Relaxed point defects in Sr2GeO4 (Pna21)

Each is one defect in a periodic cell, named by the atoms that it adds and removes. Nearby atoms may have rearranged, and its site needn't be the most stable one. Unless it was free, the lattice is the bulk crystal's, which may come from another functional.

One interstitial Co atom (CoGe16O64Sr32, charge -1), loosely relaxed in r2SCAN:
113
Lattice="0 5.8769 -9.9359 0 -5.8769 -9.9359 -14.3062 0 0" pbc="T T T"
O -6.588 0.063 -17.786
O -0.019 -0.227 -17.241
Sr -8.871 1.177 -17.245
O -3.556 -0.01 -16.279
Sr -12.43 1.207 -16.205
Sr -5.374 1.737 -16.225
O -10.02 -0.297 -15.605
Ge -3.801 -1.267 -15.058
Ge -10.936 -1.724 -15.022
O -7.624 1.478 -14.956
Sr -7.824 -1.649 -14.897
Sr -0.612 -1.351 -14.899
O -0.652 1.207 -14.867
O -5.433 -1.836 -14.721
O -12.536 -1.042 -14.717
O -5.093 0.984 -13.714
O -12.334 1.911 -13.699
O -10.031 -2.201 -13.551
O -2.867 -0.926 -13.562
Sr -9.997 1.351 -13.647
Ge -6.795 1.27 -13.405
Ge -14.028 1.611 -13.407
Sr -2.849 1.682 -13.446
O -7.509 -0.187 -12.665
O -0.477 3.064 -12.661
O -0.37 -2.752 -12.54
O -7.187 2.643 -12.369
O -7.049 -3.227 -12.266
O -14.29 0.279 -12.276
Sr -12.459 4.321 -12.305
Sr -12.443 -1.533 -12.195
Sr -5.284 -1.375 -12.205
Sr -5.382 4.523 -12.211
O -10.639 0.085 -11.394
O -3.523 -2.994 -11.29
Sr -8.882 -1.772 -11.332
O -3.551 2.898 -11.291
Sr -8.962 4.132 -11.316
Sr -1.726 -1.166 -11.238
Sr -1.795 4.71 -11.195
O -4.136 0.16 -10.656
O -11.33 2.821 -10.697
O -11.461 -3.099 -10.572
Ge -10.482 1.337 -10.153
Ge -10.532 -4.551 -10.083
Sr -13.653 1.493 -10.063
Ge -3.336 1.647 -10.056
Ge -3.332 -4.23 -10.033
O -6.447 -1.645 -9.951
Sr -6.517 1.54 -10.022
O -6.494 4.067 -9.956
Sr -13.642 -4.574 -9.945
Sr -6.481 -4.204 -9.927
O -13.686 4.599 -9.91
O -8.9 -3.956 -9.798
O -13.656 -1.022 -9.822
O -8.868 1.931 -9.771
O -1.72 -4.847 -9.678
O -1.708 1.066 -9.695
O -9.039 -0.933 -8.907
O -9.071 4.888 -8.873
O -1.913 -2.014 -8.84
O -1.969 3.933 -8.789
O -11.41 0.937 -8.672
O -11.376 -5.044 -8.572
O -4.229 -3.749 -8.56
O -4.266 2.044 -8.58
Sr -11.307 -1.596 -8.534
Ge -7.394 -1.347 -8.466
Sr -4.21 -1.211 -8.512
Sr -11.366 4.156 -8.539
Ge -7.408 4.472 -8.482
Sr -4.263 4.629 -8.503
Ge -0.285 -1.521 -8.406
Ge -0.293 4.298 -8.401
O -13.716 -2.965 -7.731
O -6.665 0.115 -7.747
O -13.891 2.8 -7.727
O -7.14 -2.757 -7.441
Sr -8.994 1.31 -7.269
O -7.227 3.183 -7.298
Sr -1.783 -4.219 -7.163
Sr -1.855 1.612 -7.204
O -0.284 -0.395 -7.033
O -10.767 2.932 -6.364
Co -13.053 -1.727 -6.271
O -3.611 -0.046 -6.304
Sr -12.582 1.199 -6.319
Sr -5.44 1.737 -6.291
O -10.053 -3.186 -6.004
O -10.106 -0.314 -5.855
O -3.024 3.122 -5.728
O -2.994 -2.752 -5.581
Ge -11.075 -1.81 -5.333
Sr -7.984 -1.791 -5.1
Ge -3.899 -1.287 -5.072
O -0.738 1.498 -4.867
O -7.832 1.667 -4.95
O -5.531 -1.882 -4.819
Sr -0.848 -1.087 -4.666
O -12.755 -0.671 -4.693
O -5.235 0.973 -3.865
O -12.357 2.052 -3.832
Sr -10.155 0.979 -3.697
O -10.249 -1.889 -3.645
O -3.063 -0.829 -3.537
Ge -6.917 1.303 -3.463
Sr -2.983 1.773 -3.547
Ge -14.014 1.674 -3.412
O -7.655 -0.167 -2.778
O -0.047 0.29 -2.356
O -10.767 0.078 -1.375
O -4.216 0.186 -0.659

One interstitial Co atom (CoGe16O64Sr32, atomic moments summing to 1.1 μB), loosely relaxed in r2SCAN:
113
Lattice="0 5.8769 -9.9359 0 -5.8769 -9.9359 -14.3062 0 0" pbc="T T T"
O -6.593 0.069 -17.77
O -0.008 -0.199 -17.268
Sr -8.871 1.188 -17.239
O -3.558 0.002 -16.272
Sr -12.402 1.116 -16.205
Sr -5.383 1.739 -16.23
O -10.041 -0.286 -15.602
Ge -10.932 -1.73 -15.024
Ge -3.804 -1.254 -15.049
Sr -7.817 -1.655 -14.893
Sr -0.63 -1.338 -14.908
O -0.634 1.221 -14.889
O -7.654 1.514 -14.945
O -5.428 -1.847 -14.716
O -12.547 -1.079 -14.725
O -12.331 1.94 -13.752
O -5.105 0.977 -13.732
O -2.866 -0.907 -13.556
Sr -9.996 1.323 -13.615
O -10.039 -2.2 -13.547
Sr -2.857 1.692 -13.459
Ge -6.8 1.278 -13.406
Ge -14.021 1.626 -13.421
O -7.526 -0.181 -12.677
O -0.475 3.084 -12.693
O -0.358 -2.744 -12.556
O -7.179 2.646 -12.358
O -7.054 -3.234 -12.277
O -14.268 0.297 -12.284
Sr -12.468 4.311 -12.26
Sr -12.446 -1.533 -12.2
Sr -5.294 -1.369 -12.201
Sr -5.373 4.52 -12.2
O -10.647 0.068 -11.375
O -3.521 -2.988 -11.293
Sr -8.864 -1.771 -11.33
Sr -1.729 -1.161 -11.255
O -3.545 2.893 -11.298
Sr -8.944 4.128 -11.297
Sr -1.804 4.709 -11.195
O -11.351 2.796 -10.688
O -11.46 -3.111 -10.584
O -4.153 0.16 -10.65
Ge -10.529 -4.56 -10.082
Ge -10.493 1.322 -10.135
Sr -13.661 1.482 -10.053
Ge -3.341 1.643 -10.062
Sr -13.646 -4.578 -9.959
Ge -3.333 -4.226 -10.038
Sr -6.52 1.549 -10.01
Sr -6.483 -4.216 -9.935
O -6.455 -1.663 -9.944
O -6.499 4.078 -9.949
O -13.685 4.603 -9.927
O -8.906 -3.946 -9.787
O -13.651 -1.052 -9.836
O -8.885 1.933 -9.755
O -1.717 -4.841 -9.686
O -1.715 1.049 -9.7
O -9.038 -0.927 -8.9
O -9.071 4.904 -8.862
O -1.909 -2.039 -8.833
O -1.96 3.935 -8.785
O -11.424 0.903 -8.657
O -11.387 -5.049 -8.578
O -4.228 -3.749 -8.562
Sr -11.274 -1.625 -8.57
O -4.261 2.056 -8.583
Ge -7.393 -1.348 -8.459
Sr -4.211 -1.206 -8.509
Sr -11.358 4.15 -8.547
Ge -7.41 4.479 -8.471
Sr -4.258 4.638 -8.5
Ge -0.304 -1.489 -8.42
Ge -0.284 4.311 -8.412
O -13.658 -2.887 -7.682
O -6.659 0.115 -7.748
O -13.873 2.826 -7.722
O -7.161 -2.743 -7.41
Sr -8.988 1.308 -7.262
O -7.233 3.185 -7.294
Sr -1.805 -4.224 -7.17
Sr -1.866 1.646 -7.219
O -0.259 -0.329 -7.088
O -10.759 2.931 -6.368
O -3.6 -0.032 -6.297
Sr -12.588 1.245 -6.322
Sr -5.433 1.743 -6.3
Co -13.056 -1.807 -6.222
O -10.148 -3.184 -6.043
O -10.167 -0.299 -5.844
O -3.004 3.147 -5.719
O -2.964 -2.718 -5.58
Ge -11.026 -1.804 -5.27
Sr -7.943 -1.776 -5.075
Ge -3.906 -1.274 -5.07
O -7.839 1.655 -4.953
O -0.729 1.477 -4.876
O -5.523 -1.898 -4.812
Sr -0.906 -1.066 -4.682
O -12.736 -0.823 -4.715
O -5.236 0.959 -3.884
O -12.352 1.968 -3.856
Sr -10.11 1.022 -3.661
O -10.22 -1.915 -3.622
Sr -3.002 1.787 -3.552
O -3.068 -0.814 -3.532
Ge -6.911 1.296 -3.471
Ge -14.021 1.675 -3.415
O -7.652 -0.173 -2.784
O -0.043 0.279 -2.371
O -10.759 0.067 -1.374
O -4.215 0.189 -0.66

One interstitial Co atom (CoGe16O64Sr32, charge +2, atomic moments summing to 1 μB), loosely relaxed in r2SCAN:
113
Lattice="0 5.8769 -9.9359 0 -5.8769 -9.9359 -14.3062 0 0" pbc="T T T"
O -11.419 0.75 -18.553
O -6.735 0.154 -17.658
O -0.094 -0.308 -17.256
Sr -8.994 1.314 -17.208
Sr -1.844 1.605 -17.127
O -3.609 -0.006 -16.27
Sr -12.536 0.927 -16.249
Sr -5.44 1.751 -16.241
O -10.178 -0.135 -15.622
Ge -10.933 -1.661 -15.058
Ge -3.815 -1.266 -15.042
Sr -7.766 -1.581 -14.943
Sr -0.697 -1.344 -14.894
O -0.612 1.252 -14.933
O -7.816 1.651 -14.87
O -12.602 -1.181 -14.767
O -5.41 -1.921 -14.693
O -5.201 0.918 -13.822
O -12.317 1.908 -13.844
O -2.895 -0.869 -13.552
O -10.011 3.664 -13.598
O -10.037 -2.011 -13.548
Sr -2.941 1.686 -13.49
Sr -10.041 1.127 -13.411
Ge -6.854 1.332 -13.395
Ge -13.998 1.58 -13.449
O -7.603 -0.121 -12.667
O -0.408 -2.838 -12.634
O -0.378 3.022 -12.625
O -14.261 0.217 -12.363
Sr -12.488 -1.617 -12.252
O -7.045 2.694 -12.296
O -7.055 -3.211 -12.233
Sr -5.314 -1.341 -12.189
Sr -12.431 4.263 -12.219
O -3.548 -2.973 -11.298
Sr -8.806 -1.736 -11.264
Sr -1.768 -1.165 -11.298
O -3.513 2.885 -11.311
Sr -8.848 4.116 -11.266
O -10.727 -0.058 -11.201
Sr -1.789 4.704 -11.197
O -11.483 -3.242 -10.711
O -4.176 0.189 -10.655
O -11.324 2.713 -10.746
Ge -10.533 -4.642 -10.1
Ge -10.478 1.289 -10.066
Sr -13.687 1.486 -10.137
Ge -3.318 1.648 -10.057
Sr -13.639 -4.67 -9.996
Ge -3.349 -4.206 -10.039
Sr -6.473 1.626 -9.954
Sr -6.509 -4.261 -9.934
O -6.503 -1.7 -9.869
O -13.679 -1.051 -9.907
O -6.497 4.198 -9.906
O -13.668 4.526 -9.921
O -8.958 -3.922 -9.754
O -8.868 1.925 -9.754
O -1.719 -4.81 -9.718
O -1.711 1 -9.686
Sr -11.32 -1.598 -8.857
O -1.963 -1.989 -8.836
O -9.068 -0.885 -8.823
O -1.972 3.867 -8.827
O -9.1 4.932 -8.839
O -4.248 -3.746 -8.554
O -11.41 0.949 -8.576
O -4.24 2.065 -8.577
Sr -11.338 4.077 -8.586
Ge -0.306 -1.62 -8.535
Sr -4.257 -1.178 -8.522
Sr -4.246 4.637 -8.495
Ge -7.425 -1.323 -8.386
Ge -0.301 4.217 -8.423
Ge -7.435 4.544 -8.43
O -13.692 -3.07 -7.905
O -13.885 2.722 -7.759
O -6.645 0.128 -7.7
O -7.308 -2.668 -7.254
O -7.194 3.214 -7.304
Sr -8.925 1.355 -7.23
Sr -1.86 1.609 -7.203
O -14.255 -0.696 -7.016
O -11.223 -2.718 -6.458
Co -12.985 -1.966 -6.501
O -10.688 2.974 -6.352
O -3.573 -0.027 -6.321
Sr -12.543 1.274 -6.315
Sr -5.394 1.762 -6.284
O -2.934 3.161 -5.694
O -2.802 -2.683 -5.577
O -9.928 -0.191 -5.591
Ge -10.837 -1.6 -5.084
Ge -3.782 -1.268 -5.078
O -0.622 1.321 -4.954
Sr -7.705 -1.622 -4.914
O -12.543 -1.042 -4.889
O -7.772 1.751 -4.918
O -5.364 -1.961 -4.768
Sr -0.788 -1.219 -4.617
O -5.19 0.939 -3.869
O -12.306 1.874 -3.856
O -2.956 -0.788 -3.542
Sr -9.986 1.311 -3.51
Ge -13.993 1.599 -3.455
Sr -2.948 1.775 -3.541
Ge -6.842 1.35 -3.449
O -7.602 -0.122 -2.765
O -14.269 0.175 -2.433
Sr -5.291 -1.322 -2.242
O -10.677 -0.014 -1.416
O -4.21 0.195 -0.644
